Relaxed crystal structures

KMo3S3 (P63/m), relaxed in r2SCAN+rVV10:
{"group": "P6_3/m", "cell": {"a": 8.71, "c": 4.409}, "sites": [["K", "2c", "1/3", "2/3", 0.25], ["Mo", "6h", 0.0327, 0.1886, 0.25], ["S", "6h", 0.3582, 0.294, 0.25]]}

CsMo3S3 (P63/m), relaxed in r2SCAN+rVV10:
{"group": "P6_3/m", "cell": {"a": 9.254, "c": 4.415}, "sites": [["Cs", "2c", "1/3", "2/3", 0.25], ["Mo", "6h", 0.0249, 0.1756, 0.25], ["S", "6h", 0.3328, 0.2834, 0.25]]}

Cs2Mo3As3 (P-6m2), relaxed in r2SCAN+rVV10:
{"group": "P-6m2", "cell": {"a": 10.75, "c": 4.441}, "sites": [["Cs", "3k", 0.5386, 0.4614, 0.5], ["Cs", "1c", "1/3", "2/3", 0], ["Mo", "3k", 0.9166, 0.0834, 0.5], ["Mo", "3j", 0.0886, 0.9114, 0], ["As", "3j", 0.8381, 0.1619, 0], ["As", "3k", 0.1641, 0.8359, 0.5]]}

Cs2Mo6Te3S3 (P-62m), relaxed in r2SCAN+rVV10:
{"group": "P-62m", "cell": {"a": 9.718, "c": 4.49}, "sites": [["Cs", "2c", "1/3", "2/3", 0], ["Mo", "3f", 0.8442, 0, 0], ["Mo", "3g", 0.1585, 0, 0.5], ["S", "3f", 0.2925, 0, 0], ["Te", "3g", 0.6604, 0, 0.5]]}

Rb5Mo6As3S3 (P-6m2), no spin, relaxed in r2SCAN+rVV10:
{"group": "P-6m2", "cell": {"a": 10.432, "c": 4.5}, "sites": [["Rb", "3k", 0.5191, 0.4809, 0.5], ["Rb", "1c", "1/3", "2/3", 0], ["Rb", "1e", "2/3", "1/3", 0], ["Mo", "3k", 0.9156, 0.0844, 0.5], ["Mo", "3j", 0.0856, 0.9144, 0], ["S", "3j", 0.8382, 0.1618, 0], ["As", "3k", 0.1687, 0.8313, 0.5]]}

Rb2MoS3 (Cmcm), relaxed in r2SCAN+rVV10:
{"group": "Cmcm", "cell": {"a": 11.485, "b": 8.827, "c": 6.62}, "sites": [["Rb", "8g", 0.161, 0.1702, 0.25], ["Mo", "4c", 0, 0.5991, 0.25], ["S", "4c", 0, 0.851, 0.25], ["S", "8e", 0.3711, 0, 0]]}

K3MoS3 (P-62m), relaxed in r2SCAN+rVV10:
{"group": "P-62m", "cell": {"a": 8.661, "c": 5.961}, "sites": [["K", "3f", 0.3913, 0, 0], ["K", "3g", 0.6083, 0, 0.5], ["Mo", "2e", 0, 0, 0.2451], ["S", "3f", 0.7588, 0, 0], ["S", "3g", 0.2385, 0, 0.5]]}

Cs2Mo3AsS2 (Amm2), relaxed in PBEsol:
{"group": "Amm2", "cell": {"a": 4.444, "b": 10.313, "c": 17.843}, "sites": [["Cs", "2b", 0.5, 0, 0.5386], ["Cs", "4e", 0.5, 0.8056, 0.7268], ["Cs", "2a", 0, 0, 0.3287], ["Mo", "2b", 0.5, 0, 0.9105], ["Mo", "4e", 0.5, 0.1284, 0.0388], ["Mo", "2a", 0, 0, 0.0824], ["Mo", "4d", 0, 0.1305, 0.9529], ["S", "2a", 0, 0, 0.8361], ["S", "4d", 0, 0.2398, 0.0781], ["S", "2b", 0.5, 0, 0.1577], ["As", "4e", 0.5, 0.2551, 0.912]]}

RbMoS2 (C2/c), relaxed in r2SCAN+rVV10:
{"group": "C2/c", "cell": {"a": 7.074, "b": 11.638, "c": 5.741, "beta": 114.03}, "sites": [["Rb", "4e", 0, 0.148, 0.25], ["Mo", "4e", 0, 0.5031, 0.25], ["S", "8f", 0.1985, 0.392, 0.1059]]}

K5Sc3Mo2S10 (C2/m), relaxed in r2SCAN+rVV10:
{"group": "C2/m", "cell": {"a": 31.769, "b": 3.767, "c": 11.268, "beta": 139.81}, "sites": [["K", "2c", 0, 0, 0.5], ["K", "4i", 0.4014, 0, 0.5094], ["K", "4i", 0.8001, 0, 0.5085], ["Sc", "2a", 0, 0, 0], ["Sc", "4i", 0.3951, 0, 0.0006], ["Mo", "4i", 0.7884, 0, -0.004], ["S", "4i", 0.9833, 0, 0.1941], ["S", "4i", 0.3755, 0, 0.1842], ["S", "4i", 0.7874, 0, 0.206], ["S", "4i", 0.1901, 0, 0.1897], ["S", "4i", 0.5867, 0, 0.1921]]}

Rb5Sc3Mo2Se10 (C2/m), relaxed in r2SCAN+rVV10:
{"group": "C2/m", "cell": {"a": 34.09, "b": 3.987, "c": 12.031, "beta": 139.56}, "sites": [["Rb", "2c", 0, 0, 0.5], ["Rb", "4i", 0.398, 0, 0.4973], ["Rb", "4i", 0.7997, 0, 0.5006], ["Sc", "2a", 0, 0, 0], ["Sc", "4i", 0.399, 0, 0.002], ["Mo", "4i", 0.7985, 0, 0.0008], ["Se", "4i", 0.984, 0, 0.1909], ["Se", "4i", 0.3799, 0, 0.1838], ["Se", "4i", 0.7813, 0, 0.1814], ["Se", "4i", 0.1848, 0, 0.1848], ["Se", "4i", 0.5843, 0, 0.1878]]}

Rb5Sc3Mo2S10 (C2/m), relaxed in r2SCAN+rVV10:
{"group": "C2/m", "cell": {"a": 32.19, "b": 3.806, "c": 11.528, "beta": 139.03}, "sites": [["Rb", "2c", 0, 0, 0.5], ["Rb", "4i", 0.4, 0, 0.5043], ["Rb", "4i", 0.7999, 0, 0.5051], ["Sc", "2a", 0, 0, 0], ["Sc", "4i", 0.3965, 0, 0.0011], ["Mo", "4i", 0.7925, 0, -0.0017], ["S", "4i", 0.9816, 0, 0.1857], ["S", "4i", 0.3752, 0, 0.1774], ["S", "4i", 0.7833, 0, 0.1902], ["S", "4i", 0.1862, 0, 0.1806], ["S", "4i", 0.5839, 0, 0.1833]]}

Rb5Sc3Mo2S10 (C2/m), relaxed in r2SCAN:
{"group": "C2/m", "cell": {"a": 32.708, "b": 3.837, "c": 11.598, "beta": 139.33}, "sites": [["Rb", "2c", 0, 0, 0.5], ["Rb", "4i", 0.3985, 0, 0.4987], ["Rb", "4i", 0.7997, 0, 0.5012], ["Sc", "2a", 0, 0, 0], ["Sc", "4i", 0.3982, 0, 0.0014], ["Mo", "4i", 0.7969, 0, -0.0001], ["S", "4i", 0.9823, 0, 0.1858], ["S", "4i", 0.3775, 0, 0.1781], ["S", "4i", 0.781, 0, 0.1803], ["S", "4i", 0.1843, 0, 0.1803], ["S", "4i", 0.5833, 0, 0.1833]]}

K5Sc3Mo2S10 (C2/m), relaxed in r2SCAN:
{"group": "C2/m", "cell": {"a": 32.282, "b": 3.807, "c": 11.336, "beta": 140.16}, "sites": [["K", "2c", 0, 0, 0.5], ["K", "4i", 0.3999, 0, 0.5035], ["K", "4i", 0.8, 0, 0.5041], ["Sc", "2a", 0, 0, 0], ["Sc", "4i", 0.397, 0, 0.0008], ["Mo", "4i", 0.794, 0, -0.0015], ["S", "4i", 0.984, 0, 0.1942], ["S", "4i", 0.3783, 0, 0.1857], ["S", "4i", 0.785, 0, 0.1957], ["S", "4i", 0.1879, 0, 0.1896], ["S", "4i", 0.586, 0, 0.1921]]}

Cs3Sc3Mo2S10 (C2/m), relaxed in r2SCAN+rVV10:
{"group": "C2/m", "cell": {"a": 30.823, "b": 3.566, "c": 13.344, "beta": 141.6}, "sites": [["Cs", "2c", 0, 0, 0.5], ["Cs", "4i", 0.8269, 0, 0.5021], ["Sc", "2a", 0, 0, 0], ["Sc", "4i", 0.4017, 0, 0.0133], ["Mo", "4i", 0.7825, 0, -0.0115], ["S", "4i", 0.9954, 0, 0.191], ["S", "4i", 0.3755, 0, 0.1562], ["S", "4i", 0.8018, 0, 0.1991], ["S", "4i", 0.1953, 0, 0.1573], ["S", "4i", 0.5958, 0, 0.1719]]}

Rb5Sc3Mo2S10 (C2/m), relaxed in r2SCAN+rVV10:
{"group": "C2/m", "cell": {"a": 6.553, "b": 18.885, "c": 7.838, "beta": 106.15}, "sites": [["Rb", "2d", 0, 0.5, 0.5], ["Rb", "4h", 0, 0.0987, 0.5], ["Rb", "4h", 0, 0.2987, 0.5], ["Sc", "2a", 0, 0, 0], ["Sc", "4g", 0, 0.2003, 0], ["Mo", "4g", 0, 0.4022, 0], ["S", "4i", 0.2772, 0, 0.8175], ["S", "8j", 0.2755, 0.1975, 0.8168], ["S", "8j", 0.2665, 0.4, 0.8159]]}

Rb5Sc3Mo2S10 (C2/m), relaxed in r2SCAN+rVV10:
{"group": "C2/m", "cell": {"a": 32.061, "b": 3.804, "c": 16.885, "beta": 153.38}, "sites": [["Rb", "2d", 0, 0.5, 0.5], ["Rb", "4i", 0.0879, 0, 0.4806], ["Rb", "4i", 0.6962, 0, 0.4961], ["Sc", "2a", 0, 0, 0], ["Sc", "4i", 0.3902, 0, -0.0121], ["Mo", "4i", 0.7874, 0, -0.0082], ["S", "4i", 0.0132, 0, 0.1766], ["S", "4i", 0.4043, 0, 0.165], ["S", "4i", 0.8249, 0, 0.195], ["S", "4i", 0.2297, 0, 0.1931], ["S", "4i", 0.6223, 0, 0.1887]]}
